Relaxed structures: Fm-3m ZrC(100) on Fm-3m Au(100)

4 cells of ZrC(100) on 5 of Au(100), with [01-1] along [01-3]; the film is strained by −2.3% and −2.3% in the plane and +1.0% along its normal. The learned potential PET-MAD placed the film on the substrate, for up to three pairs of terminations. DFT then relaxed up to 6 Å on each side of the interface, with the rest of the substrate held and the rest of the film rigid, and the same atoms of each slab alone.

The interface (30 Au, 20 C and 20 Zr atoms), relaxed in r2SCAN+rVV10:
70
Lattice="2.9074 5.8147 0 -5.8147 2.9074 0 0 0 35.84" pbc="T T F"
Au -1.451 1.448 6.75
Au -4.358 4.355 6.75
Au -1.451 4.355 6.75
Au 1.456 4.355 6.75
Au -1.451 7.262 6.75
Au -2.906 2.9 8.787
Au 0.001 2.9 8.787
Au -2.906 5.807 8.787
Au 0.001 5.807 8.787
Au -2.906 8.715 8.787
Au -1.447 1.457 10.854
Au -4.354 4.364 10.854
Au -1.447 4.364 10.854
Au 1.46 4.364 10.854
Au -1.447 7.271 10.854
Au -0.004 0.023 12.895
Au -2.92 2.898 12.892
Au 0.025 2.922 12.891
Au -2.888 5.8 12.888
Au 0.01 5.818 12.932
Au -1.297 1.532 14.92
Au 1.534 4.207 14.916
Au -1.597 4.297 14.913
Au -1.516 7.416 14.917
Au -4.353 4.358 15.517
Au 0.012 5.811 16.523
Au -0.516 0.883 17.489
Au -3.783 2.376 17.489
Au 0.899 3.432 17.489
Au -2.367 4.923 17.488
C -0.718 0.719 19.645
C -3.619 2.172 19.645
C 0.736 3.632 19.645
C -2.165 5.086 19.645
Zr 0.012 5.81 19.607
Zr -1.442 2.902 19.65
Zr -4.349 4.356 19.693
Zr -2.895 7.264 19.65
C -1.441 2.902 21.927
C 0.012 5.81 21.926
C -2.895 7.263 21.927
Zr -0.719 0.721 21.98
Zr -3.621 2.171 21.98
Zr 0.738 3.634 21.98
C -4.349 4.356 21.954
Zr -2.164 5.084 21.98
C -0.714 0.722 24.333
C -3.622 2.176 24.333
Zr -1.441 2.902 24.333
C 0.739 3.629 24.333
Zr -4.349 4.356 24.333
C -2.168 5.083 24.333
Zr 0.012 5.81 24.333
Zr -2.895 7.263 24.333
Zr -0.716 0.723 26.672
Zr -3.623 2.177 26.672
C -1.445 2.902 26.715
Zr 0.738 3.631 26.672
C -4.352 4.356 26.715
Zr -2.17 5.084 26.672
C 0.009 5.81 26.715
C -2.898 7.263 26.715
Zr -1.445 2.902 28.993
Zr -4.352 4.356 28.993
Zr 0.009 5.809 28.993
Zr -2.898 7.263 28.993
C -0.716 0.722 29.075
C -3.623 2.175 29.075
C 0.738 3.629 29.075
C -2.169 5.083 29.075

The strained slab of Fm-3m ZrC(100) alone (20 C and 20 Zr atoms), relaxed in r2SCAN+rVV10:
40
Lattice="2.9074 5.8147 0 -5.8147 2.9074 0 0 0 23.04" pbc="T T F"
C -0.711 0.718 6.769
C -3.618 2.172 6.769
Zr -1.438 2.899 6.844
C 0.743 3.626 6.769
Zr -4.346 4.352 6.844
C -2.164 5.079 6.769
Zr 0.015 5.806 6.844
Zr -2.892 7.26 6.844
C -1.438 2.899 9.124
C -4.345 4.352 9.124
C 0.016 5.806 9.124
C -2.891 7.26 9.124
Zr -0.711 0.718 9.163
Zr -3.618 2.172 9.163
Zr 0.743 3.626 9.163
Zr -2.165 5.079 9.163
C -0.711 0.719 11.521
C -3.619 2.172 11.521
Zr -1.438 2.899 11.521
C 0.742 3.626 11.521
Zr -4.346 4.353 11.521
C -2.165 5.08 11.521
Zr 0.015 5.806 11.521
Zr -2.892 7.26 11.521
Zr -0.713 0.72 13.859
Zr -3.62 2.174 13.859
C -1.442 2.899 13.902
Zr 0.74 3.627 13.859
C -4.349 4.353 13.902
Zr -2.167 5.081 13.859
C 0.012 5.806 13.902
C -2.895 7.26 13.902
Zr -1.442 2.899 16.181
Zr -4.349 4.353 16.181
Zr 0.012 5.806 16.181
Zr -2.895 7.26 16.181
C -0.713 0.718 16.262
C -3.62 2.172 16.262
C 0.741 3.626 16.262
C -2.166 5.079 16.262
